Relaxed crystal structures

HgSbTeO6 (P312), relaxed in r2SCAN+rVV10:
{"group": "P312", "cell": {"a": 5.378, "c": 4.951}, "sites": [["Hg", "1a", 0, 0, 0], ["Sb", "1d", "1/3", "2/3", 0.5], ["Te", "1f", "2/3", "1/3", 0.5], ["O", "6l", 0.3724, 0.0005, 0.2812]]}

HgSbF6 (P-1), relaxed in r2SCAN+rVV10:
{"group": "P-1", "cell": {"a": 4.861, "b": 5.467, "c": 5.512, "alpha": 93.82, "beta": 114.27, "gamma": 106.66}, "sites": [["Hg", "1a", 0, 0, 0], ["Sb", "1g", 0, 0.5, 0.5], ["F", "2i", 0.1813, 0.2602, 0.6803], ["F", "2i", 0.2084, 0.5003, 0.2748], ["F", "2i", 0.3552, 0.7885, 0.7606]]}

Cs2HgSbCl6 (Fm-3m), relaxed in r2SCAN+rVV10:
{"group": "Fm-3m", "cell": {"a": 10.874}, "sites": [["Cs", "8c", 0.25, 0.25, 0.25], ["Hg", "4a", 0, 0, 0], ["Sb", "4b", 0.5, 0.5, 0.5], ["Cl", "24e", 0.2583, 0, 0]]}

KBaHgSbO6 (F-43m), relaxed in r2SCAN+rVV10:
{"group": "F-43m", "cell": {"a": 8.253}, "sites": [["Ba", "4c", 0.25, 0.25, 0.25], ["K", "4d", 0.75, 0.75, 0.75], ["Hg", "4a", 0, 0, 0], ["Sb", "4b", 0.5, 0.5, 0.5], ["O", "24f", 0.2603, 0, 0]]}

KBa3Hg2Sb2O12 (Pn-3m), relaxed in r2SCAN+rVV10:
{"group": "Pn-3m", "origin": 2, "cell": {"a": 8.335}, "sites": [["K", "2a", 0.25, 0.25, 0.25], ["Ba", "6d", 0.25, 0.75, 0.75], ["Hg", "4b", 0, 0, 0], ["Sb", "4c", 0.5, 0.5, 0.5], ["O", "24k", 0.9942, 0.9942, 0.2625]]}

Hg2SbF6 (I4/mmm), relaxed in r2SCAN+rVV10:
{"group": "I4/mmm", "cell": {"a": 5.753, "c": 10.04}, "sites": [["Hg", "4d", 0, 0.5, 0.25], ["Sb", "2a", 0, 0, 0], ["F", "4e", 0, 0, 0.191], ["F", "8h", 0.2325, 0.2325, 0]]}

Hg2SbOF6 (Fd-3m), relaxed in r2SCAN+rVV10:
{"group": "Fd-3m", "origin": 2, "cell": {"a": 10.502}, "sites": [["Hg", "16d", 0.5, 0.5, 0.5], ["Sb", "8a", 0.125, 0.125, 0.125], ["O", "8b", 0.375, 0.375, 0.375], ["F", "48f", 0.3056, 0.125, 0.125]]}

Hg4Sb2ONF12 (F-43m), relaxed in r2SCAN+rVV10:
{"group": "F-43m", "cell": {"a": 10.421}, "sites": [["Hg", "16e", 0.6227, 0.6227, 0.6227], ["Sb", "4a", 0, 0, 0], ["Sb", "4c", 0.25, 0.25, 0.25], ["N", "4b", 0.5, 0.5, 0.5], ["O", "4d", 0.75, 0.75, 0.75], ["F", "24f", 0.1816, 0, 0], ["F", "24g", 0.432, 0.25, 0.25]]}

KBaHgSbO6 (I-4m2), relaxed in r2SCAN+rVV10:
{"group": "I-4m2", "cell": {"a": 5.694, "c": 8.85}, "sites": [["Hg", "2a", 0, 0, 0], ["Sb", "2b", 0, 0, 0.5], ["Ba", "2c", 0, 0.5, 0.25], ["K", "2d", 0, 0.5, 0.75], ["O", "4e", 0, 0, 0.2853], ["O", "8g", 0.2492, 0.2492, 0]]}
